Relaxed crystal structures

LiZr2S3 (P63/mmc), relaxed in r2SCAN:
{"group": "P6_3/mmc", "cell": {"a": 3.53, "c": 19.63}, "sites": [["Li", "2a", 0, 0, 0], ["S", "4f", "1/3", "2/3", 0.0815], ["Zr", "4f", "2/3", "1/3", 0.163], ["S", "2b", 0, 0, 0.25]]}

CaZr2S3 (P63/mmc), relaxed in r2SCAN:
{"group": "P6_3/mmc", "cell": {"a": 3.61, "c": 20.225}, "sites": [["Ca", "2a", 0, 0, 0], ["S", "4f", "1/3", "2/3", 0.0872], ["Zr", "4f", "2/3", "1/3", 0.1666], ["S", "2c", "1/3", "2/3", 0.25]]}

LiZr2S3 (P6322), relaxed in r2SCAN:
{"group": "P6_322", "cell": {"a": 6.178, "c": 12.594}, "sites": [["Zr", "6g", 0.3346, 0, 0], ["Zr", "2c", "1/3", "2/3", 0.25], ["Li", "2b", 0, 0, 0.25], ["Li", "2d", "1/3", "2/3", 0.75], ["S", "12i", 0.6705, 0.004, 0.1298]]}

LiZr2S3 (P6322), no spin, relaxed in r2SCAN:
{"group": "P6_322", "cell": {"a": 6.136, "c": 13}, "sites": [["Zr", "2a", 0, 0, 0], ["Zr", "4f", "1/3", "2/3", 0.9992], ["Zr", "2c", "1/3", "2/3", 0.25], ["Li", "2b", 0, 0, 0.25], ["Li", "2d", "1/3", "2/3", 0.75], ["S", "12i", 0.666, -0.0022, 0.1278]]}

LiZr2S3 (P31), relaxed in r2SCAN:
{"group": "P3_1", "cell": {"a": 6.17, "c": 19.02}, "sites": [["Zr", "3a", 0.2185, 0.111, 0.0005], ["Zr", "3a", 0.5592, 0.7814, 0], ["Zr", "3a", 0.8889, 0.441, 0], ["Zr", "3a", 0.8884, 0.111, 0.1548], ["Li", "3a", 0.2222, 0.7772, 0.1675], ["Li", "3a", 0.5545, 0.4443, 0.1673], ["S", "3a", 0.546, 0.1111, 0.0846], ["S", "3a", 0.888, 0.7659, 0.0849], ["S", "3a", 0.2329, 0.456, 0.0849], ["S", "3a", 0.5514, 0.1113, 0.9126], ["S", "3a", 0.8927, 0.7819, 0.9127], ["S", "3a", 0.222, 0.4402, 0.9128]]}

LiZr2S3 (C2/m), no spin, relaxed in r2SCAN:
{"group": "C2/m", "cell": {"a": 6.31, "b": 10.961, "c": 6.426, "beta": 108.91}, "sites": [["Li", "4g", 0, 0.1636, 0], ["Zr", "2b", 0, 0.5, 0], ["Zr", "2c", 0, 0, 0.5], ["Zr", "4h", 0, 0.6801, 0.5], ["S", "4i", 0.2511, 0, 0.2559], ["S", "8j", 0.2493, 0.3321, 0.2364]]}

LiScZr5S8 (P31), relaxed in r2SCAN:
{"group": "P3_1", "cell": {"a": 7.122, "c": 19.002}, "sites": [["Zr", "3a", 0.3315, -0.0061, -0.0006], ["Zr", "3a", 0.835, -0.0077, 0], ["Zr", "3a", 0.3355, 0.495, -0.0006], ["Zr", "3a", 0.8346, 0.497, 0.002], ["Zr", "3a", 0.0039, 0.3344, 0.1558], ["Sc", "3a", 0.5034, 0.3341, 0.1586], ["Li", "3a", 0.0016, 0.8328, 0.1674], ["S", "3a", 0.6598, 0.1508, 0.0845], ["S", "3a", 0.1661, 0.1539, 0.0837], ["S", "3a", 0.6698, 0.6683, 0.0858], ["S", "3a", 0.1748, 0.6724, 0.0846], ["S", "3a", 0.6657, 0.1644, 0.9122], ["S", "3a", 0.1684, 0.1603, 0.9127], ["S", "3a", 0.6701, 0.6602, 0.9148], ["S", "3a", 0.165, 0.6627, 0.9126]]}

LiZr2S3 (P321), relaxed in r2SCAN:
{"group": "P321", "cell": {"a": 6.164, "c": 12.733}, "sites": [["Zr", "1a", 0, 0, 0], ["Zr", "2d", "1/3", "2/3", -0.0002], ["Zr", "3f", 0.3351, 0, 0.5], ["Zr", "2d", "1/3", "2/3", 0.2605], ["Li", "2d", "2/3", "1/3", 0.2462], ["Li", "2c", 0, 0, 0.2464], ["S", "6g", 0.3317, -0.0046, 0.1296], ["S", "6g", 0.6743, 0.0079, 0.3717]]}

LiZr2PS2 (P63/mmc), relaxed in r2SCAN:
{"group": "P6_3/mmc", "cell": {"a": 3.701, "c": 18.639}, "sites": [["Li", "2a", 0, 0, 0], ["S", "4f", "1/3", "2/3", 0.0834], ["Zr", "4f", "2/3", "1/3", 0.1659], ["P", "2b", 0, 0, 0.25]]}
